Relaxed structures: Cmcm DyCl3(010) on I4/mmm Sr4P2O(101)

4 cells of DyCl3(010) on 3 of Sr4P2O(101), with [201] along [1-3-1]; the film is strained by −1.6% and −4.8% in the plane and +3.8% along its normal. The learned potential PET-MAD placed the film on the substrate, for up to three pairs of terminations. DFT then relaxed up to 6 Å on each side of the interface, with the rest of the substrate held and the rest of the film rigid, and the same atoms of each slab alone.

The interface (96 Cl, 32 Dy, 15 O, 30 P and 60 Sr atoms), relaxed in r2SCAN+rVV10:
233
Lattice="-7.194 -8.3265 0 7.194 -8.3265 0 0 0 60.48" pbc="T T F"
Sr -2.403 -9.944 7.217
Sr 2.393 -9.944 7.217
Sr -0.005 -1.618 7.217
O -4.801 -9.344 7.368
O -0.005 -9.344 7.368
O 4.791 -9.344 7.368
Sr -4.802 -7.223 8.499
Sr -0.006 -7.223 8.499
Sr 4.79 -7.223 8.499
P -2.398 -12.559 9.117
P 2.398 -12.559 9.117
P 0 -4.233 9.117
Sr -4.796 -10.686 9.414
Sr 0 -10.686 9.414
Sr 4.796 -10.686 9.414
P -2.403 -8.358 10.135
P 2.393 -8.358 10.135
P -0.005 -0.031 10.135
Sr -0.002 -13.772 11.12
Sr -2.4 -5.445 11.12
Sr 2.396 -5.445 11.12
Sr -2.399 -11.054 11.838
Sr 2.397 -11.054 11.838
O -4.796 -11.044 11.839
O 0 -11.044 11.839
O 4.795 -11.044 11.839
Sr -0.001 -2.728 11.838
Sr -4.796 -8.455 12.628
Sr 0 -8.455 12.628
Sr 4.796 -8.455 12.628
P -4.796 -5.556 13.5
P 0 -5.556 13.5
P 4.796 -5.556 13.5
Sr 0 -11.819 14.12
Sr -2.398 -3.492 14.12
Sr 2.398 -3.492 14.12
P -2.398 -9.755 14.741
P 2.398 -9.755 14.741
P 0 -1.429 14.741
Sr 0 -15.182 15.613
Sr -2.398 -6.856 15.613
Sr 2.398 -6.856 15.613
Sr -2.398 -12.509 16.416
O 0 -12.509 16.416
Sr 2.398 -12.509 16.416
O -2.398 -4.183 16.416
Sr 0 -4.183 16.416
O 2.398 -4.183 16.416
Sr -4.796 -9.837 17.22
Sr 0 -9.837 17.22
Sr 4.796 -9.837 17.22
P -4.796 -6.937 18.092
P 0 -6.937 18.092
P 4.796 -6.937 18.092
Sr 0 -13.2 18.713
Sr -2.398 -4.874 18.713
Sr 2.398 -4.873 18.713
P -2.398 -11.136 19.334
P 2.398 -11.136 19.334
P 0 -2.81 19.334
Sr 0 -16.563 20.206
Sr -2.398 -8.237 20.206
Sr 2.398 -8.237 20.206
O 0 -13.891 21.009
Sr -4.796 -5.564 21.009
O -2.398 -5.564 21.009
Sr 0 -5.564 21.009
O 2.398 -5.564 21.009
Sr 4.796 -5.564 21.009
Sr 0 -11.218 21.813
Sr -2.398 -2.891 21.813
Sr 2.398 -2.891 21.813
P -4.796 -8.318 22.685
P 0 -8.318 22.685
P 4.796 -8.318 22.685
Sr 0 -14.581 23.306
Sr -2.398 -6.255 23.306
Sr 2.398 -6.255 23.306
P -2.4 -12.451 23.814
P 2.4 -12.451 23.814
P 0 -4.128 23.816
Sr -2.402 -9.513 24.864
Sr 2.401 -9.513 24.864
Sr -0.001 -1.188 24.864
Sr -4.792 -6.963 25.609
Sr 0 -6.973 25.62
Sr 4.792 -6.962 25.609
O 0 -15.232 25.667
O -2.398 -6.917 25.677
O 2.398 -6.917 25.677
Sr 0 -12.522 26.153
Sr -2.389 -4.204 26.155
Sr 2.388 -4.204 26.155
P -4.819 -9.615 27.205
P 0 -9.622 27.199
P 4.816 -9.614 27.205
P 2.41 -13.551 28.025
P -2.41 -13.549 28.025
P -0.001 -5.262 28.047
Sr 0 -15.469 28.137
Sr -2.403 -7.128 28.192
Sr 2.403 -7.128 28.19
Sr -2.41 -10.802 28.756
Sr 2.408 -10.805 28.755
Sr -0.002 -2.528 28.776
Cl -3.582 -8.709 30.858
Cl -0.031 -8.725 30.904
Cl 3.527 -8.706 30.857
Cl -0.028 -0.336 30.859
Cl -1.841 -3.011 31.609
Cl 1.785 -3.012 31.612
Cl -1.819 -14.431 31.749
Cl 1.76 -14.431 31.746
Cl -1.803 -11.364 31.733
Cl 1.744 -11.362 31.728
Cl -1.843 -6.098 31.691
Cl 1.786 -6.099 31.692
Dy -5.405 -8.684 32.847
Dy 5.349 -8.683 32.847
Dy -1.81 -8.695 32.879
Dy 1.751 -8.694 32.876
Dy -0.029 -4.559 33.034
Dy -3.618 -4.577 33.104
Dy 3.56 -4.579 33.108
Dy -0.029 -12.93 33.178
Cl -0.029 -1.931 34.113
Cl -3.639 -10.258 34.166
Cl -0.028 -10.256 34.22
Cl 3.581 -10.258 34.162
Cl -3.616 -7.182 34.231
Cl -0.029 -7.16 34.213
Cl 3.558 -7.183 34.232
Cl -0.028 -15.531 34.252
Cl -1.854 -12.877 35.038
Cl 1.798 -12.877 35.035
Cl -1.802 -4.535 34.971
Cl 1.742 -4.534 34.974
Cl -5.424 -8.735 36.982
Cl -1.827 -8.735 36.982
Cl 1.77 -8.735 36.982
Cl 5.367 -8.735 36.982
Cl -0.029 -14.421 37.764
Cl -3.626 -11.368 37.761
Cl -0.029 -11.368 37.761
Cl 3.568 -11.368 37.761
Cl -3.626 -6.095 37.764
Cl -0.029 -6.095 37.764
Cl 3.568 -6.095 37.764
Cl -0.029 -3.041 37.761
Dy -3.625 -8.732 38.89
Dy -0.028 -8.732 38.89
Dy 3.568 -8.732 38.89
Dy -0.028 -0.406 38.89
Dy -1.828 -12.894 39.129
Dy 1.769 -12.894 39.129
Dy -1.828 -4.567 39.129
Dy 1.769 -4.567 39.129
Cl -5.424 -10.258 40.259
Cl -1.827 -10.258 40.259
Cl 1.77 -10.258 40.259
Cl 5.367 -10.258 40.259
Cl -5.424 -7.206 40.255
Cl -1.827 -7.205 40.255
Cl 1.77 -7.205 40.255
Cl 5.367 -7.205 40.255
Cl -0.03 -12.892 41.037
Cl -3.627 -4.566 41.037
Cl -0.03 -4.566 41.037
Cl 3.567 -4.566 41.037
Cl -3.626 -8.735 43.103
Cl -0.028 -8.735 43.103
Cl 3.569 -8.735 43.103
Cl -0.029 -0.408 43.103
Cl -1.828 -14.421 43.886
Cl 1.769 -14.421 43.886
Cl -1.828 -11.368 43.882
Cl 1.769 -11.368 43.882
Cl -1.828 -6.095 43.886
Cl 1.769 -6.095 43.886
Cl -1.828 -3.041 43.882
Cl 1.769 -3.041 43.882
Dy -5.424 -8.732 45.012
Dy -1.827 -8.732 45.012
Dy 1.77 -8.732 45.012
Dy 5.367 -8.732 45.012
Dy -0.029 -12.894 45.251
Dy -3.626 -4.567 45.251
Dy -0.029 -4.567 45.251
Dy 3.568 -4.567 45.251
Cl -0.029 -15.532 46.376
Cl -3.626 -10.258 46.38
Cl -0.029 -10.258 46.38
Cl 3.568 -10.258 46.38
Cl -3.626 -7.205 46.376
Cl -0.029 -7.205 46.376
Cl 3.568 -7.205 46.376
Cl -0.029 -1.931 46.38
Cl -1.828 -12.892 47.159
Cl 1.769 -12.892 47.159
Cl -1.828 -4.566 47.159
Cl 1.769 -4.566 47.159
Cl -5.422 -8.729 49.177
Cl -1.825 -8.729 49.177
Cl 1.772 -8.729 49.177
Cl 5.369 -8.729 49.177
Cl -0.03 -14.42 49.988
Cl -3.627 -11.37 49.984
Cl -0.03 -11.37 49.984
Cl 3.567 -11.37 49.984
Cl -3.627 -6.093 49.988
Cl -0.03 -6.093 49.988
Cl 3.567 -6.093 49.988
Cl -0.03 -3.043 49.984
Dy -3.627 -8.732 51.079
Dy -0.03 -8.732 51.079
Dy 3.567 -8.732 51.079
Dy -0.03 -0.405 51.079
Dy -1.829 -12.894 51.371
Dy 1.768 -12.894 51.371
Dy -1.829 -4.567 51.371
Dy 1.768 -4.567 51.371
Cl -5.423 -10.249 52.477
Cl -1.826 -10.249 52.477
Cl 1.771 -10.249 52.477
Cl 5.368 -10.249 52.477
Cl -5.423 -7.215 52.475
Cl -1.826 -7.215 52.475
Cl 1.771 -7.215 52.475
Cl 5.368 -7.215 52.475
Cl -0.031 -12.891 53.275
Cl -3.628 -4.565 53.275
Cl -0.031 -4.565 53.275
Cl 3.566 -4.565 53.275

The strained slab of Cmcm DyCl3(010) alone (96 Cl and 32 Dy atoms), relaxed in r2SCAN+rVV10:
128
Lattice="-7.194 -8.3265 0 7.194 -8.3265 0 0 0 35.84" pbc="T T F"
Cl -3.627 -8.716 6.729
Cl -0.03 -8.715 6.73
Cl 3.566 -8.715 6.73
Cl -0.031 -0.389 6.729
Cl -1.829 -14.402 7.522
Cl 1.768 -14.402 7.521
Cl -1.828 -11.357 7.523
Cl 1.768 -11.357 7.523
Cl -1.829 -6.076 7.522
Cl 1.768 -6.076 7.523
Cl -1.829 -3.031 7.522
Cl 1.768 -3.031 7.522
Dy -5.426 -8.716 8.632
Dy -1.829 -8.716 8.633
Dy 1.768 -8.716 8.634
Dy 5.365 -8.716 8.633
Dy -0.03 -12.88 8.899
Dy -3.627 -4.554 8.899
Dy -0.03 -4.553 8.899
Dy 3.567 -4.553 8.9
Cl -0.03 -15.512 10.002
Cl -3.627 -10.247 10.001
Cl -0.03 -10.247 10.001
Cl 3.567 -10.247 10.001
Cl -3.627 -7.186 10.002
Cl -0.03 -7.186 10.003
Cl 3.567 -7.186 10.003
Cl -0.03 -1.92 10.001
Cl -1.829 -12.88 10.807
Cl 1.768 -12.881 10.807
Cl -1.829 -4.554 10.807
Cl 1.768 -4.553 10.807
Cl -5.426 -8.718 12.83
Cl -1.829 -8.718 12.83
Cl 1.768 -8.718 12.83
Cl 5.365 -8.718 12.83
Cl -0.031 -14.404 13.612
Cl -3.628 -11.351 13.609
Cl -0.031 -11.351 13.609
Cl 3.566 -11.351 13.609
Cl -3.628 -6.077 13.612
Cl -0.031 -6.077 13.612
Cl 3.566 -6.077 13.612
Cl -0.031 -3.024 13.609
Dy -3.627 -8.715 14.738
Dy -0.03 -8.715 14.738
Dy 3.567 -8.715 14.738
Dy -0.03 -0.389 14.738
Dy -1.83 -12.876 14.977
Dy 1.767 -12.876 14.977
Dy -1.83 -4.55 14.977
Dy 1.767 -4.55 14.977
Cl -5.426 -10.241 16.107
Cl -1.829 -10.241 16.107
Cl 1.768 -10.241 16.107
Cl 5.365 -10.241 16.107
Cl -5.426 -7.188 16.103
Cl -1.829 -7.188 16.103
Cl 1.768 -7.188 16.103
Cl 5.365 -7.188 16.103
Cl -0.032 -12.875 16.885
Cl -3.628 -4.549 16.885
Cl -0.032 -4.549 16.885
Cl 3.566 -4.549 16.885
Cl -3.627 -8.718 18.951
Cl -0.03 -8.718 18.951
Cl 3.567 -8.718 18.951
Cl -0.03 -0.391 18.951
Cl -1.83 -14.404 19.734
Cl 1.767 -14.404 19.734
Cl -1.829 -11.351 19.73
Cl 1.768 -11.351 19.73
Cl -1.83 -6.077 19.734
Cl 1.767 -6.077 19.734
Cl -1.829 -3.024 19.73
Cl 1.768 -3.024 19.73
Dy -5.426 -8.715 20.86
Dy -1.829 -8.715 20.86
Dy 1.768 -8.715 20.86
Dy 5.365 -8.715 20.86
Dy -0.031 -12.876 21.099
Dy -3.628 -4.55 21.099
Dy -0.031 -4.55 21.099
Dy 3.566 -4.55 21.099
Cl -0.03 -15.515 22.224
Cl -3.627 -10.241 22.228
Cl -0.03 -10.241 22.228
Cl 3.567 -10.241 22.228
Cl -3.627 -7.188 22.224
Cl -0.031 -7.188 22.224
Cl 3.567 -7.188 22.224
Cl -0.03 -1.914 22.228
Cl -1.83 -12.875 23.007
Cl 1.767 -12.875 23.007
Cl -1.83 -4.549 23.007
Cl 1.767 -4.549 23.007
Cl -5.424 -8.712 25.025
Cl -1.827 -8.712 25.025
Cl 1.77 -8.712 25.025
Cl 5.367 -8.712 25.025
Cl -0.032 -14.403 25.836
Cl -3.628 -11.353 25.832
Cl -0.031 -11.353 25.832
Cl 3.566 -11.353 25.832
Cl -3.629 -6.076 25.836
Cl -0.032 -6.076 25.836
Cl 3.565 -6.076 25.836
Cl -0.032 -3.026 25.832
Dy -3.628 -8.715 26.927
Dy -0.032 -8.715 26.927
Dy 3.566 -8.715 26.927
Dy -0.032 -0.388 26.927
Dy -1.831 -12.877 27.219
Dy 1.766 -12.877 27.219
Dy -1.831 -4.55 27.219
Dy 1.766 -4.55 27.219
Cl -5.425 -10.232 28.325
Cl -1.828 -10.232 28.325
Cl 1.769 -10.232 28.325
Cl 5.366 -10.232 28.325
Cl -5.425 -7.198 28.323
Cl -1.828 -7.198 28.323
Cl 1.769 -7.198 28.323
Cl 5.366 -7.198 28.323
Cl -0.032 -12.874 29.123
Cl -3.63 -4.547 29.123
Cl -0.032 -4.547 29.123
Cl 3.564 -4.547 29.123

The interface (96 Cl, 32 Dy, 15 O, 30 P and 60 Sr atoms), relaxed in r2SCAN+rVV10:
233
Lattice="-7.194 -8.3265 0 7.194 -8.3265 0 0 0 60.48" pbc="T T F"
Sr -4.81 -7.118 7.274
Sr -0.014 -7.118 7.274
Sr 4.782 -7.118 7.274
Sr -4.794 -10.847 7.904
Sr 0.002 -10.847 7.904
Sr 4.798 -10.847 7.904
P -2.397 -12.734 7.96
P 2.399 -12.734 7.96
P 0.001 -4.408 7.96
P -2.411 -8.417 8.72
P 2.385 -8.417 8.72
P -0.013 -0.091 8.72
Sr -0.004 -13.84 9.868
Sr -2.402 -5.514 9.868
Sr 2.394 -5.514 9.868
O -4.798 -11.063 10.393
O -0.001 -11.063 10.393
O 4.795 -11.063 10.393
Sr -2.399 -11.095 10.454
Sr 2.397 -11.095 10.454
Sr -0.001 -2.768 10.454
Sr -4.798 -8.538 11.214
Sr -0.002 -8.538 11.214
Sr 4.794 -8.538 11.214
P -4.796 -5.556 12.137
P 0 -5.556 12.137
P 4.796 -5.556 12.137
Sr 0 -11.819 12.757
Sr -2.398 -3.492 12.757
Sr 2.398 -3.492 12.757
P -2.398 -9.755 13.378
P 2.398 -9.755 13.378
P 0 -1.429 13.378
Sr 0 -15.182 14.25
Sr -2.398 -6.856 14.25
Sr 2.398 -6.856 14.25
Sr -2.398 -12.509 15.054
O 0 -12.509 15.054
Sr 2.398 -12.509 15.054
O -2.398 -4.183 15.054
Sr 0 -4.183 15.054
O 2.398 -4.183 15.054
Sr -4.796 -9.837 15.857
Sr 0 -9.837 15.857
Sr 4.796 -9.837 15.857
P -4.796 -6.937 16.73
P 0 -6.937 16.73
P 4.796 -6.937 16.73
Sr 0 -13.2 17.35
Sr -2.398 -4.874 17.35
Sr 2.398 -4.873 17.35
P -2.398 -11.136 17.971
P 2.398 -11.136 17.971
P 0 -2.81 17.971
Sr 0 -16.563 18.843
Sr -2.398 -8.237 18.843
Sr 2.398 -8.237 18.843
O 0 -13.891 19.646
Sr -4.796 -5.564 19.646
O -2.398 -5.564 19.646
Sr 0 -5.564 19.646
O 2.398 -5.564 19.646
Sr 4.796 -5.564 19.646
Sr 0 -11.218 20.45
Sr -2.398 -2.891 20.45
Sr 2.398 -2.891 20.45
P -4.796 -8.318 21.322
P 0 -8.318 21.322
P 4.796 -8.318 21.322
Sr 0 -14.581 21.943
Sr -2.398 -6.255 21.943
Sr 2.398 -6.255 21.943
P -2.398 -12.518 22.563
P 2.398 -12.518 22.563
P 0 -4.191 22.563
Sr -2.398 -9.618 23.435
Sr 2.398 -9.618 23.435
Sr 0 -1.292 23.435
O 0.002 -15.422 24.192
O -2.399 -7.096 24.192
O 2.398 -7.099 24.192
Sr -4.795 -7.009 24.229
Sr -0.002 -7.019 24.235
Sr 4.798 -7.02 24.235
Sr -0.008 -12.598 24.999
Sr -2.391 -4.274 25
Sr 2.399 -4.265 24.989
P -4.796 -9.698 25.95
P -0.002 -9.7 25.953
P 4.799 -9.7 25.95
Sr 0.023 -15.771 26.631
Sr -2.417 -7.449 26.631
Sr 2.395 -7.425 26.628
P -2.395 -13.813 26.874
P 2.399 -13.823 26.903
P -0.003 -5.489 26.88
Sr -2.402 -10.847 27.725
Sr 2.399 -10.832 27.701
Sr 0.004 -2.516 27.72
O -2.399 -8.662 28.694
O 2.4 -8.652 28.7
O 0 -0.332 28.696
Sr 0.003 -8.031 28.898
Sr 4.794 -8.029 28.879
Sr -4.797 -8.015 29.002
Cl -1.091 -12.133 30.735
Cl 2.521 -12.143 30.738
Cl -1.059 -3.81 30.735
Cl 2.528 -3.797 30.735
Cl 0.764 -14.805 31.604
Cl 0.665 -9.517 31.599
Cl 4.365 -9.52 31.585
Cl -2.902 -6.481 31.613
Cl 0.69 -6.468 31.565
Cl 4.347 -6.467 31.559
Cl -2.917 -9.504 31.711
Cl 0.787 -1.178 31.688
Dy 0.717 -12.159 32.684
Dy -2.878 -12.111 32.706
Dy -2.867 -3.841 32.682
Dy 0.733 -3.793 32.699
Dy 2.52 -7.992 32.967
Dy -1.095 -7.986 33.095
Dy 6.142 -7.988 33.059
Dy -4.667 -7.983 33.185
Cl 2.525 -10.614 34.026
Cl 2.524 -5.369 34.014
Cl -1.082 -13.682 34.053
Cl 2.52 -13.661 34.109
Cl -1.057 -10.631 34.112
Cl -1.064 -5.35 34.068
Cl -1.087 -2.299 34.086
Cl -4.675 -10.647 34.176
Cl 0.764 -7.984 34.919
Cl 4.294 -7.985 34.9
Cl -6.51 -7.977 35.018
Cl -2.843 -7.975 35.038
Cl -2.871 -12.165 36.918
Cl 0.726 -12.165 36.918
Cl -2.871 -3.838 36.918
Cl 0.726 -3.838 36.918
Cl -1.073 -14.798 37.697
Cl -4.67 -9.525 37.7
Cl -1.073 -9.525 37.7
Cl 2.524 -9.525 37.7
Cl 6.121 -9.525 37.7
Cl -4.67 -6.472 37.697
Cl -1.073 -6.472 37.697
Cl 2.524 -6.472 37.697
Dy -1.072 -12.163 38.826
Dy 2.525 -12.163 38.826
Dy -1.072 -3.836 38.826
Dy 2.525 -3.836 38.826
Dy -6.469 -7.997 39.065
Dy -2.872 -7.997 39.065
Dy 0.725 -7.997 39.065
Dy 4.322 -7.997 39.065
Cl 0.726 -13.688 40.194
Cl -2.871 -10.636 40.191
Cl 0.726 -10.636 40.191
Cl 4.323 -10.636 40.191
Cl -2.871 -5.362 40.194
Cl 0.726 -5.362 40.194
Cl 4.323 -5.362 40.194
Cl 0.726 -2.309 40.191
Cl -4.67 -7.996 40.973
Cl -1.073 -7.996 40.973
Cl 2.524 -7.996 40.973
Cl 6.12 -7.996 40.973
Cl -1.072 -12.165 43.039
Cl 2.525 -12.165 43.039
Cl -1.072 -3.839 43.039
Cl 2.525 -3.838 43.039
Cl 0.726 -14.798 43.818
Cl -2.872 -9.525 43.822
Cl 0.725 -9.525 43.822
Cl 4.322 -9.525 43.822
Cl -2.872 -6.472 43.818
Cl 0.726 -6.472 43.818
Cl 4.322 -6.472 43.818
Cl 0.725 -1.198 43.822
Dy -2.871 -12.163 44.948
Dy 0.726 -12.163 44.948
Dy -2.871 -3.836 44.948
Dy 0.726 -3.836 44.948
Dy -4.67 -7.997 45.187
Dy -1.073 -7.997 45.187
Dy 2.524 -7.997 45.187
Dy 6.121 -7.997 45.187
Cl -1.072 -13.688 46.316
Cl 2.525 -13.688 46.316
Cl -4.669 -10.636 46.312
Cl -1.072 -10.636 46.312
Cl 2.525 -10.636 46.312
Cl -1.072 -5.362 46.316
Cl 2.525 -5.362 46.316
Cl -1.072 -2.309 46.312
Cl -6.469 -7.996 47.095
Cl -2.872 -7.996 47.095
Cl 0.725 -7.996 47.095
Cl 4.322 -7.996 47.095
Cl -2.869 -12.159 49.113
Cl 0.728 -12.159 49.113
Cl -2.869 -3.833 49.113
Cl 0.728 -3.833 49.113
Cl -1.074 -14.8 49.92
Cl -4.671 -9.524 49.924
Cl -1.074 -9.524 49.924
Cl 2.523 -9.524 49.924
Cl 6.12 -9.524 49.924
Cl -4.67 -6.474 49.92
Cl -1.073 -6.474 49.92
Cl 2.523 -6.474 49.92
Dy -1.073 -12.162 51.015
Dy 2.523 -12.162 51.015
Dy -1.074 -3.836 51.015
Dy 2.523 -3.836 51.015
Dy -6.47 -7.998 51.307
Dy -2.873 -7.998 51.307
Dy 0.724 -7.998 51.307
Dy 4.321 -7.998 51.307
Cl 0.727 -13.679 52.413
Cl -2.87 -10.646 52.411
Cl 0.728 -10.646 52.411
Cl 4.324 -10.646 52.411
Cl -2.87 -5.353 52.413
Cl 0.727 -5.353 52.413
Cl 4.324 -5.353 52.413
Cl 0.728 -2.319 52.411
Cl -4.671 -7.995 53.211
Cl -1.074 -7.995 53.211
Cl 2.522 -7.995 53.211
Cl 6.12 -7.995 53.211
